Relaxed structures: P21/c BaO2H2(10-1) on Pnma Ca2Ge(001)

1 cell of BaO2H2(10-1) on 2 of Ca2Ge(001), with [010] along [100]; the film is strained by +3.9% and −2.2% in the plane and −0.4% along its normal. The learned potential PET-MAD placed the film on the substrate, for up to three pairs of terminations. DFT then relaxed up to 6 Å on each side of the interface, with the rest of the substrate held and the rest of the film rigid, and the same atoms of each slab alone.

The interface (24 Ba, 40 Ca, 20 Ge, 48 H and 48 O atoms), relaxed in r2SCAN+rVV10:
180
Lattice="0 7.6155 0 -9.6456 0 0 0 0 56" pbc="T T F"
Ca -6.029 3.532 6.743
Ca -1.206 3.532 6.743
Ge -8.443 1.95 7.402
Ge -3.62 1.95 7.402
Ca -8.449 6.615 7.401
Ca -3.626 6.615 7.401
Ca -6.031 1.082 8.904
Ca -1.208 1.082 8.904
Ge -6.037 5.694 9.027
Ge -1.214 5.694 9.027
Ca -8.441 3.701 9.793
Ca -3.619 3.701 9.793
Ca -8.437 7.516 11.072
Ca -3.615 7.516 11.072
Ge -6.029 1.931 11.752
Ge -1.206 1.931 11.752
Ca -6.029 4.983 11.992
Ca -1.206 4.983 11.992
Ca -8.44 2.633 13.366
Ca -3.617 2.633 13.366
Ge -8.44 5.685 13.607
Ge -3.617 5.685 13.607
Ca -6.029 0.141 14.284
Ca -1.206 0.141 14.284
Ca -6.029 3.948 15.574
Ca -1.206 3.948 15.574
Ge -8.44 1.877 16.251
Ge -3.617 1.877 16.251
Ca -8.44 6.441 16.492
Ca -3.617 6.441 16.492
Ca -6.029 1.175 17.865
Ca -1.206 1.175 17.865
Ge -6.029 5.738 18.106
Ge -1.206 5.738 18.106
Ca -8.44 3.667 18.783
Ca -3.617 3.667 18.783
Ca -8.44 7.475 20.073
Ca -3.617 7.475 20.073
Ge -6.029 1.931 20.75
Ge -1.206 1.931 20.75
Ca -6.029 4.983 20.991
Ca -1.206 4.983 20.991
Ca -8.44 2.633 22.364
Ca -3.617 2.633 22.364
Ge -8.44 5.685 22.605
Ge -3.617 5.685 22.605
Ca -1.242 0.143 23.24
Ca -6.019 0.124 23.268
Ca -6.085 3.903 24.582
Ca -1.23 3.89 24.635
Ge -3.543 1.819 25.193
Ge -8.386 1.864 25.277
Ca -3.607 6.407 25.506
Ca -8.476 6.484 25.51
Ca -5.862 0.969 26.906
Ca -1.145 1.069 26.91
Ge -6.061 5.616 27.1
Ge -1.345 5.604 27.28
Ca -3.862 3.663 27.63
Ca -8.503 3.996 27.724
H -8.67 1.476 27.928
O -9.209 1.78 28.706
O -4.835 1.526 28.809
H -4.383 2.154 29.398
H -6.791 6.999 29.722
H -2.683 1.062 29.839
O -3.824 3.816 29.965
O -8.58 4.54 29.977
Ba -4.161 6.473 29.998
Ba -1.181 3.299 30.335
Ba -9.538 7.043 30.288
Ba -6.828 2.46 30.479
H -7.909 4.773 30.646
O -2.306 0.795 30.692
O -6.777 7.307 30.655
H -4.082 3.405 30.809
H -3.953 1.525 31.488
H -6.644 5.612 31.495
O -1.417 5.376 31.849
O -4.635 1.94 32.043
O -9.058 2.199 32.049
O -6.715 4.774 31.994
H -2.293 5.668 32.165
H -9.058 1.3 32.45
O -3.935 6.269 32.86
O -9.007 7.297 33.13
H -2.021 3.994 33.186
Ba -6.215 0.017 33.353
H -7.825 2.327 33.414
Ba -2.12 0.741 33.498
Ba -8.998 4.671 33.585
H -3.477 6.184 33.719
Ba -4.94 3.849 33.816
H -9.11 0.06 34.023
O -2.113 3.448 33.986
O -7.236 2.451 34.186
H -2.21 5.254 34.76
H -9.056 1.772 34.859
O -6.601 5.773 35.08
O -2.25 6.112 35.222
O -4.401 0.932 35.263
O -0.05 1.276 35.401
H -7.24 5.284 35.628
H -4.451 1.79 35.722
O -9.023 4.572 36.266
O -4.567 3.582 36.44
H -7.162 7.033 36.468
H -3.144 0.831 36.66
Ba -1.677 3.193 36.675
Ba -7.271 2.41 36.89
Ba -4.468 6.259 36.921
H -8.555 4.66 37.13
Ba -0.406 6.976 37.116
H -4.675 3.269 37.357
O -7.176 7.367 37.386
O -2.704 0.801 37.536
H -4.532 1.571 38.119
H -7.202 5.573 38.117
O -2.088 5.123 38.376
O -7.448 4.727 38.539
O -9.461 2.322 38.592
O -5.173 1.923 38.753
H -0.065 1.475 39.01
H -2.734 5.482 39.003
O -4.556 6.251 39.589
O -0.089 7.297 39.743
H -2.579 3.775 39.767
Ba -6.857 0.075 40.007
H -8.35 2.389 40.002
Ba -2.8 0.792 40.201
Ba -9.639 4.642 40.244
Ba -5.582 3.858 40.451
H -4.111 6.213 40.461
H -0.109 0.026 40.657
O -2.701 3.468 40.685
O -7.881 2.475 40.866
H -2.815 5.254 41.403
H -0.016 1.772 41.502
O -7.207 5.773 41.723
O -5.006 0.932 41.905
O -2.855 6.112 41.864
O -0.655 1.276 42.044
H -7.845 5.284 42.271
H -5.056 1.79 42.365
O -9.629 4.572 42.908
O -5.188 3.553 43.119
H -7.696 7.021 43.139
H -3.82 0.826 43.232
Ba -2.307 3.203 43.319
Ba -7.918 2.426 43.555
Ba -5.052 6.202 43.642
Ba -1.017 6.962 43.706
H -9.194 4.658 43.787
H -5.236 3.206 44.025
O -7.791 7.391 44.035
O -3.334 0.773 44.083
H -5.347 1.449 44.847
H -7.893 5.613 44.766
O -2.683 5.11 45.028
O -0.594 2.298 45.238
O -8.032 4.761 45.217
O -5.862 1.93 45.505
H -0.629 1.431 45.682
H -2.873 5.599 45.846
O -0.637 7.336 46.31
O -5.256 6.438 46.387
Ba -3.322 0.929 46.636
H -8.927 2.332 46.59
H -3.394 3.876 46.647
Ba -7.626 0.019 46.675
H -4.468 6.169 46.896
Ba -0.601 4.488 46.974
Ba -6.273 3.97 47.136
H -1.088 7.117 47.138
O -8.367 2.453 47.379
O -3.522 3.336 47.442
O -2.704 6.28 47.781
O -8.116 5.6 48.291
H -3.021 5.624 48.4
H -8.201 5.786 49.227

The strained slab of P21/c BaO2H2(10-1) alone (24 Ba, 48 H and 48 O atoms), relaxed in r2SCAN+rVV10:
120
Lattice="0 7.6155 0 -9.6456 0 0 0 0 34.56" pbc="T T F"
H -8.713 1.341 6.614
H -4.268 1.4 7.489
O -8.836 1.453 7.561
O -4.625 0.761 8.115
O -3.768 3.685 8.385
O -8.585 4.601 8.487
Ba -1.02 3.071 8.715
H -6.199 7.556 8.732
Ba -6.714 2.563 8.894
H -2.852 0.88 8.986
H -3.891 3.119 9.164
H -7.993 4.745 9.245
Ba -3.984 6.086 9.223
Ba -9.323 7.044 9.183
O -2.048 0.609 9.466
O -6.673 7.328 9.549
H -4.46 1.43 9.995
H -6.657 5.629 10.171
O -1.447 5.105 10.361
O -8.907 2.271 10.637
O -6.651 4.754 10.607
O -4.622 1.91 10.825
H -1.989 5.572 11.013
H -9.039 1.421 11.099
H -2.042 3.839 11.831
O -3.945 6.261 11.772
O -9.127 7.27 11.818
Ba -6.26 0.067 12.142
H -7.736 2.37 12.076
Ba -2.228 0.812 12.208
Ba -9.008 4.603 12.288
Ba -4.973 3.823 12.53
H -3.456 6.196 12.622
H -9.222 0.041 12.709
O -2.093 3.472 12.731
O -7.303 2.482 12.948
H -2.225 5.234 13.488
H -9.072 1.752 13.587
O -6.617 5.753 13.807
O -2.265 6.092 13.949
O -4.416 0.912 13.99
O -0.066 1.256 14.129
H -4.466 1.77 14.45
H -7.256 5.264 14.356
O -9.039 4.552 14.993
O -4.583 3.562 15.168
H -7.177 7.013 15.195
H -3.16 0.811 15.388
Ba -1.692 3.172 15.403
Ba -7.287 2.39 15.617
Ba -4.484 6.238 15.648
Ba -0.421 6.956 15.843
H -8.57 4.64 15.858
H -4.69 3.249 16.084
O -7.192 7.346 16.113
O -2.72 0.781 16.264
H -4.548 1.551 16.847
H -7.217 5.553 16.845
O -2.104 5.103 17.104
O -9.477 2.302 17.319
O -7.463 4.707 17.266
O -5.189 1.903 17.481
H -0.081 1.455 17.737
H -2.749 5.462 17.73
O -4.572 6.231 18.316
H -2.595 3.755 18.495
O -0.105 7.277 18.471
Ba -6.873 0.055 18.734
H -8.366 2.369 18.729
Ba -2.816 0.771 18.928
Ba -0.009 4.622 18.971
Ba -5.598 3.838 19.178
H -4.126 6.193 19.188
H -0.125 0.006 19.385
O -2.717 3.448 19.412
O -7.896 2.455 19.593
H -2.831 5.234 20.13
H -0.032 1.752 20.23
O -7.222 5.753 20.45
O -5.022 0.912 20.633
O -2.871 6.092 20.592
O -0.671 1.256 20.771
H -7.861 5.264 20.998
H -5.072 1.77 21.092
O -9.644 4.552 21.636
O -5.204 3.533 21.846
H -7.712 7.001 21.867
H -3.836 0.805 21.959
Ba -2.323 3.183 22.046
Ba -7.934 2.405 22.282
Ba -5.068 6.182 22.37
Ba -1.033 6.942 22.433
H -9.21 4.638 22.514
O -3.35 0.753 22.811
H -5.251 3.186 22.753
O -7.807 7.371 22.763
H -7.909 5.593 23.494
H -5.363 1.429 23.574
O -2.699 5.09 23.755
O -8.048 4.741 23.945
O -0.61 2.278 23.965
O -5.878 1.91 24.233
H -0.645 1.411 24.409
H -2.889 5.579 24.574
O -0.653 7.316 25.037
O -5.272 6.418 25.115
H -8.942 2.312 25.318
Ba -3.337 0.909 25.364
H -3.41 3.856 25.375
Ba -7.641 7.615 25.402
H -4.484 6.149 25.623
Ba -0.617 4.468 25.702
Ba -6.288 3.95 25.864
H -1.104 7.097 25.866
O -8.383 2.432 26.107
O -3.537 3.316 26.17
O -2.72 6.26 26.509
O -8.132 5.58 27.019
H -3.037 5.604 27.127
H -8.217 5.766 27.954
